Relaxed point defects in Ta4C2N (R-3m)

Each is one defect in a periodic cell, named by the atoms that it adds and removes. Nearby atoms may have rearranged, and its site needn't be the most stable one. Unless it was free, the lattice is the bulk crystal's, which may come from another functional.

Ru in place of one Ta atom (C18N9RuTa35), relaxed in r2SCAN:
63
Lattice="-1.5682 -0.9054 -10.0357 -7.841 0.9054 10.0357 10.9774 6.3378 -20.0715" pbc="T T T"
Ru 9.415 5.436 -26.416
Ta 6.272 3.621 -23.836
C 4.704 4.531 -22.656
C 7.848 4.531 -22.669
Ta 4.713 2.721 -21.429
Ta 3.136 5.439 -21.437
Ta 6.281 5.428 -21.437
Ta 9.415 5.435 -21.441
N 6.275 3.623 -20.133
Ta 4.801 4.484 -18.723
Ta 7.756 4.478 -18.725
Ta 1.57 4.568 -18.663
C 3.18 5.414 -17.502
C 9.376 5.413 -17.498
C 4.7 2.713 -17.449
C 6.278 5.449 -17.446
Ta 3.141 3.646 -16.307
Ta 6.28 3.626 -16.276
Ta 4.694 6.335 -16.306
Ta 7.863 6.333 -16.309
Ta 0 1.81 -13.798
Ta 3.14 1.813 -13.794
Ta 1.572 4.542 -13.818
Ta 4.705 4.528 -13.796
C -0.007 -0.004 -12.631
C -1.565 2.714 -12.62
C 1.565 2.735 -12.63
C 4.712 2.721 -12.617
C 3.141 5.432 -12.627
Ta -1.562 0.902 -11.401
Ta 1.574 0.909 -11.406
Ta 0 3.631 -11.401
Ta 3.136 3.623 -11.411
N -1.567 -0.905 -10.026
N 0.009 1.798 -10.026
N 3.143 1.814 -10.045
N 1.588 4.534 -10.025
N 4.692 4.531 -10.021
Ta 1.578 2.715 -8.659
Ta 4.703 2.715 -8.654
Ta -1.558 2.821 -8.687
Ta -3.1 -0.019 -8.627
Ta -0.031 -0.018 -8.63
C -1.563 0.952 -7.466
C 1.563 0.902 -7.442
C 0.017 3.617 -7.41
C 3.141 3.636 -7.44
Ta -3.113 1.803 -6.272
Ta -0.008 1.803 -6.27
Ta 3.144 1.815 -6.269
Ta 1.575 4.549 -6.274
Ta -6.274 0.001 -3.762
Ta -3.122 -0.005 -3.782
Ta -0.01 -0.006 -3.776
Ta -1.567 2.716 -3.76
C -4.689 0.893 -2.594
C -1.566 0.909 -2.591
Ta -3.136 1.81 -1.375
N -6.28 0.014 0.01
N -3.12 0.014 0.011
N -1.571 2.703 0.014
Ta -4.7 0.914 1.376
C -3.121 1.807 2.595

Ru in place of one C atom (C17N9RuTa36), relaxed in r2SCAN:
63
Lattice="-1.5682 -0.9054 -10.0357 -7.841 0.9054 10.0357 10.9774 6.3378 -20.0715" pbc="T T T"
Ta 9.835 5.678 -26.305
Ru 7.855 4.535 -26.151
Ta 6.281 3.627 -23.862
C 4.704 4.519 -22.67
C 7.85 4.532 -22.658
Ta 4.7 2.714 -21.476
Ta 6.286 5.418 -21.455
Ta 3.132 5.425 -21.426
Ta 9.403 5.429 -21.409
N 6.295 3.635 -20.115
N 4.707 6.322 -20.105
Ta 4.706 4.508 -18.745
Ta 7.969 4.601 -18.661
C 3.18 5.396 -17.578
C 6.229 5.394 -17.578
C 4.703 2.715 -17.496
Ta 3.134 3.628 -16.357
Ta 6.277 3.624 -16.355
Ta 4.708 6.363 -16.307
Ta 7.428 6.57 -16.276
Ta -0.004 1.766 -13.76
Ta 3.128 1.806 -13.841
Ta 1.556 4.534 -13.822
Ta 4.705 4.532 -13.836
C 4.7 2.714 -12.664
C -0.001 0 -12.578
C -1.576 2.72 -12.634
C 1.578 2.723 -12.63
C 3.132 5.424 -12.629
Ta -1.577 0.905 -11.39
Ta 1.572 0.908 -11.409
Ta -0.006 3.64 -11.42
Ta 3.15 3.63 -11.425
N -0.012 1.821 -10.07
N 3.154 1.821 -10.075
N 1.571 4.507 -10.076
N 4.677 4.53 -10.075
Ta -0.009 -0.005 -8.74
Ta -1.584 2.727 -8.709
Ta 1.568 2.726 -8.745
Ta 4.712 2.72 -8.708
Ta 3.001 5.504 -8.618
C 1.57 0.907 -7.516
C -1.578 0.961 -7.542
C -0.055 3.603 -7.543
C 3.186 3.603 -7.534
Ta -3.132 1.806 -6.321
Ta 0.024 1.801 -6.271
Ta 3.118 1.8 -6.27
Ta 1.563 4.053 -6.24
Ta -3.136 -0.014 -3.787
Ta -1.564 2.714 -3.8
Ta -6.313 0.019 -3.724
Ta 0.033 0.019 -3.712
C -4.694 0.911 -2.594
C -1.578 0.906 -2.594
Ta -3.122 1.819 -1.389
N -3.152 0.012 -0.041
N 0.011 0.007 -0.027
N -1.58 2.691 -0.039
Ta -4.696 0.9 1.291
Ta -1.573 0.752 1.418
C -3.128 1.863 2.502

Ru in place of one N atom (C18N8RuTa36), relaxed in r2SCAN:
63
Lattice="-1.5682 -0.9054 -10.0357 -7.841 0.9054 10.0357 10.9774 6.3378 -20.0715" pbc="T T T"
Ta 9.413 5.434 -26.353
Ta 6.276 3.623 -23.882
C 4.734 4.513 -22.71
C 7.818 4.513 -22.712
Ta 3.244 5.374 -21.479
Ta 9.309 5.374 -21.481
Ta 4.698 2.712 -21.43
Ta 6.278 5.452 -21.44
N 3.166 3.579 -20.07
N 6.277 3.624 -20.081
Ta 4.679 4.544 -18.702
Ta 7.865 4.541 -18.709
C 4.714 2.721 -17.487
C 3.147 5.429 -17.454
C 6.273 5.43 -17.485
C 9.406 5.43 -17.461
Ta 3.159 3.61 -16.261
Ta 6.281 3.626 -16.319
Ta 4.726 6.332 -16.264
Ta 7.827 6.332 -16.267
Ta 0.02 1.825 -13.837
Ta 3.136 1.811 -13.785
Ta 1.57 4.51 -13.84
Ta 4.712 4.506 -13.843
C -1.565 2.749 -12.674
C 3.142 5.426 -12.65
C 0.012 0.007 -12.643
C 1.578 2.719 -12.619
C 4.703 2.715 -12.618
Ta 1.551 0.895 -11.395
Ta -1.565 1.027 -11.444
Ta 0.02 3.616 -11.404
Ta 3.142 3.657 -11.403
Ru -1.564 -0.903 -10.035
N 3.14 1.813 -10.023
N -3.158 1.858 -10.034
N 0.033 1.863 -10.032
N 1.543 4.48 -10.036
Ta -1.566 2.685 -8.666
Ta 1.556 2.726 -8.665
Ta 4.72 2.725 -8.674
Ta 0.108 0.062 -8.623
Ta 3.141 5.315 -8.625
C -1.566 0.916 -7.418
C 1.599 0.923 -7.392
C -0.002 3.623 -7.45
C 3.142 3.594 -7.394
Ta -3.135 1.836 -6.225
Ta 0.006 1.833 -6.228
Ta 3.141 1.814 -6.223
Ta 1.556 4.517 -6.232
Ta -6.25 0.01 -3.802
Ta -3.15 0.01 -3.805
Ta 0.004 0.002 -3.751
Ta -1.583 2.733 -3.808
C -4.697 0.912 -2.583
C -1.571 0.914 -2.614
Ta -3.103 1.798 -1.367
N -6.212 0.002 0.003
N -3.189 0.002 -0.001
Ta -4.702 0.89 1.371
Ta -1.667 0.968 1.411
C -3.158 1.829 2.641
